Relaxed structures from a DFT study of these cases:
- bulk tetragonal (P4mm) PbTiO3; stress-free
- bulk cubic perovskite SrIrO3; stress-free
- a shorted capacitor of tetragonal (P4mm) PbTiO3 (001) between SrO-ended SrIrO3(001) electrodes; 17 cation planes thick, ending in TiO2, cubic perovskite SrIrO3 strained to fit the film, abrupt single-domain model

They can include metastable forms, forms that only their symmetry keeps from distorting, and reference structures, such as a clean host or a free molecule. Many lattices were held, and may come from another functional. Learned potentials proposed many of the starting structures, and made any amorphous part.

A periodic stack of film and electrode (3 Ir, 36 O, 8 Pb, 4 Sr and 9 Ti atoms), relaxed in r2SCAN+rVV10 with its third lattice vector free:
60
Lattice="3.8785 0 0 0 3.8785 0 0 0 48.4408" pbc="T T T"
Pb 0 0 0.018
O 1.939 0 1.778
O 0 1.939 1.778
Ti 1.939 1.939 1.98
O 1.939 1.939 3.82
Pb 0 0 4.055
O 1.939 0 5.808
O 0 1.939 5.808
Ti 1.939 1.939 6.008
O 1.939 1.939 7.85
Pb 0 0 8.087
O 1.939 0 9.841
O 0 1.939 9.841
Ti 1.939 1.939 10.042
O 1.939 1.939 11.883
Pb 0 0 12.119
O 1.939 0 13.872
O 0 1.939 13.872
Ti 1.939 1.939 14.071
O 1.939 1.939 15.914
Pb 0 0 16.151
O 1.939 0 17.905
O 0 1.939 17.905
Ti 1.939 1.939 18.105
O 1.939 1.939 19.947
Pb 0 0 20.184
O 1.939 0 21.939
O 0 1.939 21.939
Ti 1.939 1.939 22.14
O 1.939 1.939 23.982
Pb 0 0 24.219
O 1.939 0 25.973
O 0 1.939 25.973
Ti 1.939 1.939 26.172
O 1.939 1.939 28.015
Pb 0 0 28.252
O 1.939 0 30.031
O 0 1.939 30.031
Ti 1.939 1.939 30.205
O 1.939 1.939 32.015
Sr 0 0 32.215
O 1.939 0 33.868
O 0 1.939 33.868
Ir 1.939 1.939 34.117
O 1.939 1.939 36.116
Sr 0 0 36.217
O 1.939 0 38.021
O 0 1.939 38.021
Ir 1.939 1.939 38.198
O 1.939 1.939 40.177
Sr 0 0 40.281
O 1.939 0 42.105
O 0 1.939 42.105
Ir 1.939 1.939 42.291
O 1.939 1.939 44.234
Sr 0 0 44.451
O 1.939 0 46.181
O 0 1.939 46.181
Ti 1.939 1.939 46.397
O 1.939 1.939 48.23
